Relaxed point defects in Nb2O5 (C2/m)

Each is one defect in a periodic cell, named by the atoms that it adds and removes. Nearby atoms may have rearranged, and its site needn't be the most stable one. Unless it was free, the lattice is the bulk crystal's, which may come from another functional.

One interstitial Na atom (NaNb48O120, charge +1), loosely relaxed in r2SCAN:
169
Lattice="0 11.3991 0 -14.3761 5.6996 0.0047 4.2024 5.6996 14.4938" pbc="T T T"
O -3.089 1.904 0.807
O -1.042 3.802 0.829
O -3.087 5.702 0.805
O -1.043 7.605 0.83
O -3.09 9.506 0.804
O -1.041 11.405 0.829
O -7.15 5.702 0.896
O -7.149 9.509 0.892
O -7.15 13.305 0.883
O -11.402 5.703 1.057
O -9.06 7.603 1.142
O -11.402 9.502 1.054
O -9.059 11.404 1.128
O -11.401 13.303 1.064
O -9.06 15.205 1.12
O -13.12 7.604 1.302
O -5.031 7.604 1.347
O -13.116 11.404 1.309
O -13.112 15.203 1.315
Nb -6.975 3.804 1.427
O -5.036 3.804 1.375
Nb -3.117 3.805 1.441
Nb -10.834 7.604 1.436
Nb -6.973 7.607 1.428
Nb -3.119 7.605 1.439
Nb -10.831 11.401 1.43
Nb -6.973 11.41 1.424
O -5.034 11.406 1.372
Nb -3.116 11.404 1.441
Nb -10.829 15.204 1.433
Nb -13.648 9.503 1.48
Nb -13.648 13.303 1.481
Nb -13.646 17.104 1.48
O -2.775 3.807 3.177
O -10.949 7.603 3.246
O -7.207 7.616 3.205
O -2.794 7.609 3.179
O -10.915 11.39 3.245
O -7.242 11.438 3.208
O -2.775 11.4 3.179
O -10.898 15.211 3.25
O -7.25 15.172 3.209
O 0.577 3.802 3.266
O 0.565 7.602 3.264
O 0.578 11.409 3.265
O -5.082 7.594 4.907
O -5.063 11.375 4.905
O -5.062 15.251 4.899
O -2.995 5.709 5.09
O -3.01 9.505 5.101
O -11.427 13.305 5.131
O -3.05 13.309 5.082
O -7.262 5.705 5.166
O 1.19 5.704 5.17
O -11.404 9.511 5.166
O -7.238 9.504 5.183
O 1.191 9.509 5.163
O 1.208 13.304 5.167
O -11.396 17.099 5.167
Nb -10.848 7.608 5.328
Nb -6.942 7.595 5.312
Nb -10.865 11.409 5.321
Nb -6.909 11.377 5.273
O -7.179 13.308 5.269
Nb -10.862 15.205 5.324
Nb -6.903 15.224 5.277
Nb 0.677 3.803 5.391
O -9.057 7.618 5.381
Nb -3.211 7.611 5.367
Nb 0.659 7.609 5.389
Nb -3.179 11.41 5.369
Nb 0.676 11.41 5.389
Nb -3.175 15.217 5.369
O -1.129 3.783 5.49
O -1.143 7.61 5.49
O -1.129 11.426 5.488
O -9.067 11.494 5.474
O -9.069 15.114 5.507
O -6.74 7.595 7.236
O -6.796 11.417 7.238
O -11.18 11.465 7.225
Na -8.626 13.311 7.216
O -11.206 15.141 7.225
O -6.781 15.21 7.235
O -3.409 15.206 7.25
O -11.166 19.003 7.222
O 0.996 3.801 7.264
O -3.436 7.595 7.252
O 0.982 7.606 7.263
O -3.404 11.411 7.252
O 0.995 11.403 7.265
O -9.047 11.493 8.921
O -9.05 15.092 8.887
O -9.041 19.021 8.992
Nb -6.964 7.611 9.121
O -1.125 7.625 9.104
Nb -10.849 11.403 9.107
Nb -6.928 11.392 9.142
O -1.114 11.415 9.105
Nb -10.848 15.198 9.1
Nb -6.935 15.247 9.142
O -1.112 15.17 9.105
Nb -10.835 19.002 9.095
Nb -3.234 7.573 9.174
Nb 0.671 7.608 9.161
Nb -3.202 11.376 9.175
Nb 0.687 11.407 9.163
Nb -3.204 15.187 9.172
Nb 0.687 15.199 9.165
O 1.225 5.702 9.33
O -11.361 9.51 9.306
O -2.987 9.492 9.329
O 1.236 9.508 9.338
O -11.386 13.301 9.34
O -7.153 13.31 9.291
O -3.007 13.301 9.348
O 1.252 13.301 9.339
O -11.351 17.096 9.305
O -2.928 17.099 9.333
O -7.198 9.499 9.38
O -7.257 17.108 9.388
O -5.107 7.561 9.584
O -5.086 11.382 9.578
O -5.089 15.264 9.567
O 0.768 7.602 11.242
O -10.714 11.394 11.218
O 0.779 11.403 11.243
O -10.7 15.209 11.214
O 0.786 15.206 11.243
O -10.744 19.005 11.22
O -2.967 7.607 11.29
O -7.39 11.429 11.295
O -2.953 11.395 11.291
O -7.384 15.175 11.295
O -2.971 15.21 11.291
O -7.375 19.007 11.306
Nb 3.483 5.702 13.005
Nb 3.485 9.503 12.999
Nb -7.049 11.405 13.04
Nb 3.48 13.304 13.005
Nb -7.051 15.198 13.043
Nb -7.051 19.003 13.047
Nb 0.664 7.603 13.052
O -5.142 11.404 13.126
Nb -3.193 11.405 13.064
Nb 0.667 11.403 13.054
O -5.145 15.201 13.139
Nb -3.196 15.207 13.066
Nb 0.667 15.204 13.054
O -5.141 19.002 13.144
Nb -3.197 19.006 13.064
O 2.954 7.604 13.168
O 2.954 11.401 13.177
O 2.954 15.204 13.182
O -1.109 15.203 13.341
O -1.109 7.604 13.351
O 1.238 9.502 13.426
O -1.107 11.404 13.351
O 1.237 13.303 13.426
O 1.238 17.104 13.428
O -3.013 9.506 13.615
O -3.019 13.304 13.609
O -3.014 17.104 13.614
O -9.125 11.401 13.656
O -7.085 13.301 13.679
O -9.125 15.202 13.655
O -7.086 17.099 13.674
O -9.126 19.004 13.657
O -7.084 20.907 13.675

One interstitial S atom (Nb48O120S, charge -2), loosely relaxed in r2SCAN:
169
Lattice="0 11.3991 0 -14.3761 5.6996 0.0047 4.2024 5.6996 14.4938" pbc="T T T"
O -1.107 3.572 0.737
O -3.252 5.618 0.713
O -1.043 8.005 0.678
O -3.148 1.846 0.757
O -3.138 9.474 0.78
O -1.059 11.385 0.803
O -7.141 5.675 0.862
O -7.118 9.48 0.869
O -7.189 13.279 0.858
O -11.433 5.702 1.049
O -11.377 9.491 1.053
O -9.037 11.352 1.089
O -11.366 13.283 1.051
O -9.054 7.58 1.202
O -12.953 11.367 1.212
O -9.112 15.199 1.154
O -5.074 3.714 1.301
O -4.954 7.528 1.26
O -13.178 7.627 1.291
O -5.045 11.4 1.335
O -13.155 15.202 1.295
Nb -3.137 3.741 1.397
Nb -7.001 3.782 1.408
Nb -10.829 7.602 1.438
Nb -6.819 7.578 1.383
Nb -3.116 11.33 1.42
Nb -10.806 11.387 1.443
Nb -6.972 11.382 1.413
Nb -2.895 7.489 1.469
Nb -13.738 9.564 1.499
Nb -10.898 15.184 1.453
Nb -13.654 17.094 1.47
Nb -13.724 13.17 1.553
S -1.032 5.965 2.538
O -2.908 3.673 3.157
O -7.083 7.591 3.175
O -3.044 7.891 3.203
O -2.802 11.349 3.173
O -7.219 11.407 3.191
O -7.206 15.184 3.195
O 0.745 3.71 3.287
O -10.981 7.589 3.257
O -10.858 11.404 3.262
O 0.579 11.409 3.274
O -13.301 13.487 3.307
O -10.945 15.23 3.271
O -5.056 11.417 4.88
O -3.01 5.724 4.974
O -5.065 15.197 4.958
O -7.177 5.698 5.125
O 1.25 5.713 5.147
O -5.062 7.625 5.067
O -7.19 9.505 5.122
O -2.973 13.331 5.129
O -11.379 9.511 5.172
O -11.331 13.315 5.232
O -7.197 13.296 5.16
O 1.211 13.314 5.223
O -11.408 17.118 5.174
Nb -10.849 7.612 5.317
O -9.052 7.603 5.343
Nb -6.953 7.589 5.266
O -1.084 7.618 5.291
Nb 0.72 7.618 5.322
O -2.977 9.529 5.255
O 1.228 9.534 5.259
Nb -10.816 11.409 5.336
Nb -6.918 11.386 5.301
Nb -10.833 15.225 5.334
Nb -6.935 15.185 5.297
Nb -3.178 15.247 5.342
O -1.109 3.847 5.417
Nb 0.701 3.824 5.385
Nb -3.17 7.628 5.356
O -9.022 11.396 5.434
Nb -3.196 11.445 5.363
Nb 0.675 11.422 5.377
O -9.038 15.235 5.387
O -1.129 11.425 5.473
O -6.86 7.596 7.224
O 0.948 7.578 7.238
O -11.167 11.372 7.229
O -6.718 11.381 7.227
O -11.13 15.241 7.24
O -6.798 15.213 7.236
O -3.359 15.282 7.239
O -11.128 19.011 7.232
O 0.98 3.824 7.267
O -3.266 7.496 7.253
O 0.967 11.43 7.274
O -3.438 11.472 7.25
O -9.027 11.389 8.957
O -9.04 15.213 9.045
O -9.047 19.003 9.044
Nb -6.985 7.591 9.105
O -1.108 7.604 9.147
Nb 0.692 7.598 9.132
Nb -10.829 11.397 9.099
Nb -6.962 11.389 9.114
O -1.125 11.391 9.143
Nb -10.846 15.207 9.115
Nb -6.977 15.193 9.122
O -1.115 15.217 9.105
Nb -10.852 19.002 9.114
Nb -3.214 7.611 9.18
Nb -3.232 11.43 9.168
Nb 0.68 11.402 9.162
Nb -3.224 15.227 9.174
Nb 0.681 15.208 9.177
O 1.253 5.7 9.332
O -11.369 9.502 9.342
O -2.992 9.51 9.272
O 1.236 9.497 9.317
O -11.362 13.301 9.287
O -2.953 13.316 9.319
O 1.231 13.309 9.325
O -11.382 17.105 9.315
O -7.145 9.5 9.401
O -7.168 13.296 9.374
O -7.149 17.098 9.415
O -2.967 17.101 9.417
O -5.096 7.597 9.485
O -5.097 15.19 9.535
O -5.102 11.424 9.571
O 0.779 7.568 11.219
O -10.694 11.437 11.193
O 0.824 11.4 11.229
O -10.781 15.209 11.23
O 0.735 15.186 11.242
O -10.751 18.961 11.233
O -3.019 7.643 11.285
O -7.398 11.407 11.303
O -3.032 11.39 11.281
O -7.384 15.174 11.316
O -2.999 15.156 11.292
O -7.381 19.007 11.315
Nb 3.46 5.689 12.98
Nb 0.638 7.57 13.029
Nb 3.449 9.481 13.026
Nb 0.633 11.384 13.044
Nb 3.473 13.297 13.031
O 2.922 15.213 13.032
O 2.914 7.572 13.116
Nb -7.091 11.393 13.051
Nb -3.241 11.385 13.064
Nb -7.078 15.188 13.063
O -5.158 15.152 13.149
Nb -3.227 15.179 13.069
Nb 0.642 15.164 13.066
Nb -7.084 18.992 13.062
Nb -3.234 18.988 13.065
O -5.178 11.392 13.15
O -1.152 11.375 13.241
O -5.162 19.001 13.154
O -1.143 7.58 13.294
O 2.955 11.39 13.254
O -1.137 15.171 13.318
O 1.201 9.474 13.362
O 1.233 13.273 13.395
O 1.209 17.071 13.408
O -3.054 9.489 13.601
O -9.148 11.399 13.639
O -3.031 13.274 13.614
O -7.04 17.084 13.646
O -3.032 17.081 13.57
O -7.099 13.288 13.689
O -9.148 15.213 13.659
O -9.128 18.939 13.678
O -7.111 20.896 13.672

One interstitial S atom (Nb48O120S), loosely relaxed in r2SCAN:
169
Lattice="0 11.3991 0 -14.3761 5.6996 0.0047 4.2024 5.6996 14.4938" pbc="T T T"
O -2.987 5.697 0.678
O -3.145 1.9 0.829
O -7.194 9.511 0.844
O -3.144 9.501 0.833
O -7.195 13.286 0.845
O -1.068 3.815 0.857
O -7.133 5.7 0.865
O -1.068 7.588 0.856
O -1.064 11.404 0.872
O -11.414 5.701 1.064
O -11.419 9.5 1.069
O -9.088 11.4 1.119
O -11.417 13.302 1.068
O -5.041 3.727 1.217
O -9.072 7.588 1.17
O -5.044 7.679 1.231
O -9.07 15.217 1.174
O -13.139 7.6 1.312
O -13.136 11.402 1.324
O -5.067 11.403 1.343
O -13.143 15.203 1.312
Nb -6.947 3.78 1.385
Nb -10.847 7.601 1.438
Nb -6.956 7.614 1.391
Nb -10.854 11.401 1.438
Nb -6.994 11.397 1.411
Nb -10.844 15.201 1.436
Nb -13.67 9.499 1.498
Nb -3.14 11.396 1.471
Nb -13.673 13.305 1.499
Nb -13.665 17.101 1.499
Nb -3.107 3.847 1.559
Nb -3.118 7.539 1.557
S -4.192 5.686 3.071
O -2.586 3.419 3.234
O -7.148 7.631 3.182
O -2.589 7.957 3.233
O -7.226 11.393 3.191
O -2.854 11.395 3.235
O -7.136 15.156 3.178
O 0.572 3.797 3.284
O -10.98 7.602 3.253
O 0.569 7.607 3.286
O -10.925 11.401 3.254
O 0.583 11.403 3.288
O -10.984 15.2 3.252
O -3.275 5.689 4.465
O -5.057 11.417 4.881
O -5.021 7.659 4.987
O -5.015 15.103 4.987
O -7.12 5.687 5.093
O 1.273 5.701 5.17
O -11.409 9.492 5.175
O -7.175 9.494 5.152
O 1.146 9.482 5.209
O -11.4 13.303 5.179
O -7.206 13.286 5.15
O 1.139 13.315 5.211
O -11.441 17.099 5.163
Nb -10.847 7.588 5.324
Nb -6.922 7.578 5.286
Nb -3.125 7.652 5.339
Nb -10.84 11.395 5.331
Nb -6.953 11.379 5.308
Nb -3.115 15.128 5.349
Nb -10.844 15.205 5.319
Nb -6.913 15.169 5.277
Nb 0.687 3.826 5.427
O -9.049 7.571 5.357
Nb 0.684 7.569 5.425
O -2.942 9.48 5.354
O -9.035 11.383 5.393
Nb -3.244 11.395 5.422
Nb 0.646 11.394 5.411
O -2.903 13.306 5.37
O -9.049 15.227 5.354
O -1.128 4.1 5.48
O -1.13 7.303 5.484
O -1.161 11.378 5.476
O -3.307 7.318 7.198
O -6.803 7.568 7.214
O -11.139 11.398 7.228
O -6.727 11.395 7.231
O -11.158 15.212 7.222
O -6.798 15.21 7.211
O -3.307 15.467 7.202
O -11.158 18.994 7.223
O 0.954 3.81 7.292
O 0.956 7.597 7.291
O -3.525 11.391 7.262
O 0.953 11.403 7.289
O -9.025 11.4 9.012
O -9.04 15.192 8.998
O -9.041 18.992 9
Nb -6.978 7.582 9.108
Nb -3.216 7.573 9.141
O -2.989 9.481 9.136
Nb -10.83 11.397 9.111
Nb -6.96 11.389 9.121
O -2.996 13.306 9.139
Nb -10.844 15.198 9.097
Nb -6.981 15.194 9.1
Nb -10.843 18.993 9.102
O -1.103 7.609 9.176
Nb 0.691 7.598 9.227
Nb -3.246 11.398 9.209
O -1.132 11.393 9.163
Nb 0.669 11.397 9.198
Nb -3.219 15.224 9.152
O -1.103 15.173 9.177
Nb 0.69 15.196 9.23
O 1.25 5.699 9.341
O -11.361 9.501 9.308
O -11.363 13.296 9.305
O 1.243 13.3 9.346
O -11.365 17.097 9.329
O -7.145 9.489 9.375
O 1.241 9.5 9.35
O -7.135 13.296 9.381
O -7.166 17.091 9.411
O -2.914 17.095 9.442
O -5.089 7.573 9.484
O -5.089 15.22 9.486
O -5.103 11.387 9.631
O -10.753 11.401 11.233
O -10.74 15.159 11.221
O -10.743 19.04 11.224
O 0.817 7.574 11.287
O -3.032 7.689 11.255
O -7.405 11.393 11.31
O -2.974 11.393 11.27
O 0.815 11.409 11.252
O -3.028 15.098 11.258
O -7.381 15.184 11.302
O 0.816 15.223 11.29
O -7.381 19.008 11.302
Nb 3.459 5.701 13.022
Nb 3.461 9.494 13.005
Nb 3.46 13.307 13.009
Nb -7.084 15.197 13.047
Nb -3.232 15.191 13.04
Nb -7.083 18.999 13.049
Nb -3.232 19.003 13.036
Nb 0.645 7.606 13.113
Nb -7.076 11.399 13.05
O -5.157 11.4 13.123
Nb -3.217 11.397 13.063
Nb 0.661 11.4 13.076
O 2.987 11.401 13.136
O -5.171 15.196 13.148
Nb 0.645 15.196 13.115
O -5.172 19.001 13.148
O 2.948 7.593 13.222
O 2.947 15.208 13.222
O -1.147 7.601 13.298
O -1.125 11.399 13.31
O -1.146 15.201 13.302
O 1.242 9.497 13.4
O 1.239 13.303 13.412
O -3.052 17.098 13.537
O 1.22 17.1 13.469
O -3.055 9.504 13.597
O -3.053 13.292 13.597
O -9.144 11.401 13.671
O -7.095 13.296 13.688
O -9.144 15.189 13.668
O -7.112 17.099 13.676
O -9.144 19.012 13.669
O -7.094 20.902 13.691

One interstitial S atom (Nb48O120S, charge +2), loosely relaxed in r2SCAN:
169
Lattice="0 11.3991 0 -14.3761 5.6996 0.0047 4.2024 5.6996 14.4938" pbc="T T T"
O -3.116 1.833 0.802
O -1.055 3.757 0.833
O -7.161 5.694 0.877
O -3.089 5.671 0.858
O -1.075 7.543 0.869
O -3.158 9.435 0.851
O -7.203 9.51 0.857
O -1.076 11.364 0.862
O -7.174 13.294 0.868
O -11.43 5.677 1.076
O -9.109 7.58 1.108
O -11.429 9.484 1.076
O -9.085 11.406 1.133
O -11.43 13.283 1.084
O -9.076 15.189 1.157
O -5.042 3.772 1.312
O -13.139 7.577 1.318
O -13.142 11.38 1.341
O -5.06 11.387 1.346
O -13.148 15.176 1.336
Nb -3.126 3.733 1.411
Nb -6.982 3.791 1.422
Nb -7.014 7.609 1.407
O -5.103 7.664 1.445
Nb -10.854 11.388 1.436
Nb -6.994 11.399 1.421
Nb -10.852 15.178 1.439
Nb -10.868 7.579 1.454
Nb -13.664 9.478 1.494
Nb -3.145 11.315 1.476
Nb -13.685 13.278 1.524
Nb -13.675 17.074 1.495
Nb -3.13 7.535 1.639
O -2.82 3.723 3.162
O -7.356 7.612 3.192
O -2.854 11.328 3.232
O -7.22 11.38 3.205
O -7.176 15.205 3.209
O 0.544 3.765 3.282
O -10.925 7.593 3.277
O 0.546 7.582 3.315
O -2.468 7.95 3.265
O -10.926 11.387 3.259
O 0.574 11.399 3.286
O -10.945 15.185 3.26
S -4.521 6.213 3.555
O -4.928 7.505 4.374
O -3.386 5.785 4.653
O -5.038 11.753 4.915
O -5.003 15 4.978
O -6.858 5.753 5.136
O -6.694 9.488 5.103
O 1.286 5.725 5.165
O -11.474 9.497 5.155
O 1.257 9.497 5.174
O -11.316 13.303 5.194
O -7.293 13.318 5.179
O 1.116 13.318 5.224
O -2.656 13.363 5.185
O -11.436 17.126 5.162
Nb -7.148 7.666 5.265
Nb -10.795 11.374 5.318
Nb -6.925 11.46 5.3
Nb -6.891 15.229 5.311
Nb -10.793 15.252 5.315
Nb 0.637 3.875 5.399
O -1.163 4.271 5.415
Nb -10.95 7.619 5.363
Nb 0.816 7.62 5.432
O -9.063 7.706 5.422
Nb -2.96 7.764 5.419
O -3.321 9.542 5.359
O -8.989 11.186 5.357
Nb 0.631 11.388 5.399
Nb -3.235 11.518 5.413
Nb -3.126 15.147 5.368
O -8.996 15.397 5.354
O -1.168 11.204 5.46
O -1.081 7.596 5.603
O -3.443 7.372 7.177
O -6.771 7.61 7.17
O -11.109 11.366 7.207
O -6.778 11.382 7.219
O -11.117 15.204 7.208
O -6.789 15.206 7.225
O -3.322 15.334 7.218
O -11.173 18.992 7.226
O 0.902 3.795 7.258
O 1.048 7.592 7.273
O 0.941 11.377 7.272
O -3.44 11.564 7.256
O -9.035 11.421 9.032
O -9.039 15.172 9.026
O -9.054 19.006 8.967
Nb -6.981 7.578 9.066
O -1.105 7.628 9.05
O -2.989 9.497 9.063
Nb -10.837 11.394 9.106
Nb -6.97 11.369 9.124
Nb -10.841 15.187 9.1
Nb -6.98 15.185 9.129
Nb -3.241 7.6 9.166
Nb 0.679 7.595 9.218
Nb -3.24 11.419 9.227
O -1.126 11.408 9.167
Nb 0.67 11.392 9.192
Nb -3.23 15.237 9.206
O -1.112 15.163 9.17
Nb 0.677 15.187 9.21
Nb -10.845 18.989 9.158
O 1.232 5.689 9.318
O -11.374 9.488 9.299
O 1.241 9.489 9.33
O -11.368 13.284 9.307
O -3.011 13.322 9.261
O 1.243 13.285 9.329
O -11.367 17.088 9.309
O -2.889 17.117 9.347
O -7.176 9.483 9.371
O -7.106 13.293 9.374
O -7.196 17.105 9.366
O -5.103 7.584 9.49
O -5.096 15.273 9.525
O -5.103 11.356 9.59
O -3.002 7.692 11.244
O -10.774 11.352 11.227
O -10.768 15.175 11.221
O -10.758 18.981 11.242
O 0.769 7.568 11.255
O -7.392 11.391 11.307
O -2.973 11.358 11.28
O 0.781 11.368 11.268
O -7.375 15.193 11.302
O -3.004 15.179 11.28
O 0.794 15.172 11.272
O -7.384 18.992 11.292
Nb 3.453 5.661 13.015
Nb 3.462 9.463 13.009
Nb -7.078 11.387 13.049
Nb 3.454 13.264 13.042
Nb -7.077 15.183 13.048
Nb -7.086 18.985 13.035
Nb -3.233 19.008 13.037
Nb 0.64 7.553 13.082
O -5.156 11.381 13.137
Nb -3.221 11.393 13.074
Nb 0.65 11.377 13.083
Nb 0.641 15.145 13.093
Nb -3.229 15.201 13.066
O -5.162 18.988 13.131
O 2.931 7.563 13.185
O 2.937 11.361 13.198
O -5.164 15.182 13.155
O 2.934 15.162 13.225
O -1.139 7.574 13.319
O -1.128 11.397 13.349
O -1.141 15.165 13.332
O 1.224 13.26 13.444
O 1.21 17.052 13.449
O 1.208 9.461 13.458
O -3.039 9.493 13.608
O -3.049 13.288 13.613
O -3.045 17.104 13.568
O -9.153 11.371 13.668
O -7.111 13.281 13.682
O -9.144 15.178 13.658
O -7.105 17.086 13.686
O -9.15 18.976 13.678
O -7.102 20.881 13.69

One interstitial S atom (Nb48O120S, charge +4), loosely relaxed in r2SCAN:
169
Lattice="0 11.3991 0 -14.3761 5.6996 0.0047 4.2024 5.6996 14.4938" pbc="T T T"
O -3.096 1.887 0.788
O -1.04 3.794 0.83
O -3.086 5.701 0.841
O -1.039 7.608 0.83
O -3.096 9.514 0.787
O -1.047 11.401 0.826
O -7.136 5.699 0.94
O -7.143 9.512 0.863
O -7.143 13.285 0.866
O -11.4 5.7 1.067
O -11.407 9.501 1.059
O -9.058 11.401 1.133
O -11.406 13.299 1.058
O -9.05 7.605 1.192
O -9.048 15.195 1.195
O -5.022 3.788 1.327
O -13.121 7.598 1.31
O -5.022 7.615 1.335
O -13.12 11.4 1.329
O -13.12 15.203 1.311
Nb -6.957 3.781 1.435
Nb -3.109 3.785 1.434
Nb -10.83 7.598 1.44
Nb -6.958 7.614 1.433
Nb -3.108 7.616 1.434
Nb -10.829 11.399 1.425
Nb -6.971 11.397 1.444
O -5.034 11.401 1.384
Nb -10.829 15.201 1.44
Nb -13.647 9.498 1.491
Nb -3.116 11.399 1.464
Nb -13.646 13.303 1.491
Nb -13.655 17.1 1.477
O -2.826 3.704 3.187
O -7.149 7.717 3.225
O -2.816 7.699 3.185
O -7.24 11.392 3.229
O -2.792 11.395 3.208
O -7.137 15.078 3.23
O 0.565 3.784 3.28
O -10.969 7.613 3.258
O 0.571 7.619 3.28
O -10.908 11.399 3.251
O 0.552 11.402 3.271
O -10.965 15.184 3.259
S -5.066 5.698 4.316
O -3.361 5.703 4.736
O -6.788 5.701 4.771
O -5.066 11.44 4.823
O -5.071 7.135 5.037
O -5.07 15.663 5.042
O 1.302 5.704 5.133
O -11.508 17.103 5.119
O -6.862 9.437 5.23
O -3.234 9.444 5.166
O -11.409 9.499 5.159
O 1.187 9.491 5.182
O -11.394 13.304 5.164
O 1.173 13.312 5.185
O -6.932 13.352 5.242
O -3.165 13.351 5.174
O -9.086 7.468 5.333
Nb -10.977 7.579 5.332
Nb -10.786 11.4 5.304
O -8.963 11.383 5.348
Nb -6.899 11.391 5.315
Nb -10.971 15.231 5.332
O -9.083 15.375 5.337
Nb 0.753 3.842 5.396
O -1.116 4.065 5.444
O -1.113 7.381 5.443
Nb -7.196 7.633 5.357
Nb -2.997 7.635 5.42
Nb 0.76 7.566 5.396
Nb -3.257 11.395 5.401
O -1.217 11.376 5.444
Nb 0.599 11.4 5.373
Nb -7.197 15.163 5.363
Nb -2.993 15.164 5.423
O 0.959 3.806 7.236
O -6.9 7.407 7.206
O -3.307 7.464 7.231
O 0.964 7.599 7.236
O -11.101 11.398 7.181
O -6.756 11.387 7.213
O -3.463 11.4 7.24
O 0.92 11.401 7.231
O -11.14 15.214 7.191
O -3.313 15.331 7.233
O -6.889 15.381 7.209
O -11.144 18.986 7.191
O -9.029 11.406 9.009
O -9.058 15.2 8.979
O -9.06 19.007 8.977
O -1.097 7.616 9.109
Nb -10.828 11.402 9.097
Nb -6.966 11.373 9.136
O -1.128 11.399 9.138
Nb -10.845 15.203 9.144
O -1.098 15.183 9.112
Nb -10.846 19 9.144
Nb -6.991 7.553 9.158
Nb -3.208 7.613 9.234
Nb 0.688 7.603 9.211
O -2.972 9.501 9.199
Nb -3.239 11.424 9.23
Nb 0.664 11.401 9.17
O -2.972 13.31 9.203
Nb -6.988 15.198 9.159
Nb -3.208 15.235 9.238
Nb 0.687 15.2 9.211
O 1.246 5.702 9.288
O -11.368 9.501 9.268
O -7.157 9.479 9.325
O 1.24 9.504 9.29
O -11.368 13.301 9.267
O -7.151 13.308 9.315
O 1.239 13.299 9.289
O -11.38 17.1 9.276
O -5.102 7.564 9.431
O -5.101 15.244 9.441
O -2.897 17.106 9.371
O -7.224 17.093 9.502
O -5.106 11.402 9.583
O 0.808 7.609 11.238
O -10.765 11.399 11.202
O 0.786 11.403 11.239
O -10.761 15.205 11.214
O 0.809 15.195 11.238
O -10.761 18.992 11.214
O -3.021 7.659 11.28
O -7.361 11.401 11.292
O -2.984 11.397 11.289
O -7.357 15.142 11.299
O -3.017 15.139 11.281
O -7.356 19.051 11.299
Nb 3.477 5.7 12.996
Nb 3.475 9.499 13.016
Nb -7.056 11.399 13.043
Nb 3.475 13.3 13.017
Nb 0.658 7.599 13.063
Nb -3.203 11.398 13.085
Nb 0.661 11.4 13.055
Nb -7.063 15.19 13.052
Nb -3.218 15.194 13.083
Nb 0.658 15.201 13.063
Nb -7.062 19.007 13.052
Nb -3.218 19.003 13.082
O 2.954 7.602 13.176
O -5.14 11.398 13.162
O 2.947 11.399 13.188
O -5.148 15.196 13.176
O 2.954 15.197 13.176
O -5.148 18.999 13.177
O -1.12 7.601 13.304
O -1.115 11.398 13.342
O -1.12 15.197 13.305
O 1.23 9.5 13.44
O 1.229 13.3 13.44
O 1.23 17.1 13.413
O -3.029 9.503 13.638
O -9.129 11.398 13.648
O -3.029 13.293 13.637
O -3.025 17.098 13.588
O -7.079 13.295 13.693
O -9.13 15.199 13.652
O -7.089 17.098 13.671
O -9.129 18.998 13.652
O -7.078 20.902 13.693
